Relaxed structures: I4/mmm Sr4P2O(001) on R-3c AlF3(01-12)

1 cell of Sr4P2O(001) on 1 of AlF3(01-12), with [100] along [2-1-10]; the film is strained by +4.2% and +0.0% in the plane and −0.8% along its normal. The learned potential PET-MAD placed the film on the substrate, for up to three pairs of terminations. DFT then relaxed up to 6 Å on each side of the interface, with the rest of the substrate held and the rest of the film rigid, and the same atoms of each slab alone.

The interface (12 Al, 36 F, 3 O, 6 P and 12 Sr atoms), relaxed in r2SCAN+rVV10:
69
Lattice="4.7951 0 0 0 4.9969 0 0 0 60.48" pbc="T T F"
F 4.311 1.122 7.925
F 1.519 2.048 9.306
F 1.106 4.502 9.251
Al 0.034 0.986 9.506
Al 2.393 3.463 9.855
F 3.85 2.482 10.017
F 3.426 4.879 9.968
F 0.468 0.884 11.36
F 1.852 3.39 11.499
F 3.352 1.811 12.801
F 3.835 4.304 12.798
Al 0.007 0.793 13.12
Al 2.402 3.288 13.199
F 0.957 2.273 13.517
F 1.441 4.771 13.517
F 4.311 0.692 14.896
F 2.882 3.191 14.896
F 1.441 1.61 16.275
F 0.957 4.108 16.275
Al 0 0.593 16.625
Al 2.398 3.092 16.625
F 3.839 2.075 16.974
F 3.354 4.573 16.974
F 0.484 0.494 18.353
F 1.913 2.993 18.353
F 3.354 1.412 19.733
F 3.839 3.911 19.733
Al 0 0.395 20.082
Al 2.398 2.894 20.082
F 0.957 1.877 20.431
F 1.441 4.376 20.431
F 4.311 0.297 21.81
F 2.882 2.795 21.81
F 1.459 1.214 23.194
F 0.97 3.709 23.198
Al 0.011 0.199 23.521
Al 2.41 2.695 23.566
F 3.856 1.679 23.9
F 3.366 4.183 23.899
F 0.524 0.105 25.238
F 1.952 2.594 25.318
F 3.363 1 26.708
F 3.82 3.585 26.717
Al 0.033 0.026 26.926
Al 2.393 2.509 27.107
F 0.923 1.47 27.381
F 1.374 3.991 27.4
F 2.893 2.414 28.72
Sr 2.745 2.421 31.078
P 0.294 4.936 31.579
Sr 0.321 2.437 33.744
O 2.717 2.433 33.734
Sr 2.716 4.933 33.728
P 0.322 4.934 35.85
Sr 2.72 2.435 36.491
Sr 0.323 4.934 38.864
P 2.72 2.435 39.506
Sr 0.322 2.435 41.631
O 0.323 4.934 41.631
Sr 2.72 4.934 41.632
P 2.72 2.435 43.756
Sr 0.323 4.934 44.398
Sr 2.72 2.435 46.771
P 0.322 4.933 47.413
Sr 0.323 2.434 49.57
Sr 2.717 4.933 49.594
O 2.721 2.434 49.683
P 0.321 4.925 51.694
Sr 2.722 2.448 52.254

The strained slab of I4/mmm Sr4P2O(001) alone (3 O, 6 P and 12 Sr atoms), relaxed in r2SCAN+rVV10:
21
Lattice="4.7951 0 0 0 4.9969 0 0 0 34.56" pbc="T T F"
Sr 2.798 2.45 6.692
P 0.393 4.953 7.24
O 2.794 2.453 9.227
Sr 2.792 4.951 9.325
Sr 0.396 2.454 9.355
P 0.397 4.951 11.505
Sr 2.794 2.452 12.147
Sr 0.397 4.95 14.52
P 2.794 2.451 15.162
Sr 0.396 2.452 17.287
O 0.397 4.951 17.287
Sr 2.795 4.95 17.288
P 2.794 2.452 19.412
Sr 0.397 4.95 20.054
Sr 2.794 2.452 22.427
P 0.396 4.95 23.069
Sr 0.397 2.451 25.226
O 2.796 2.451 25.339
Sr 2.792 4.95 25.25
P 0.395 4.941 27.35
Sr 2.796 2.465 27.91
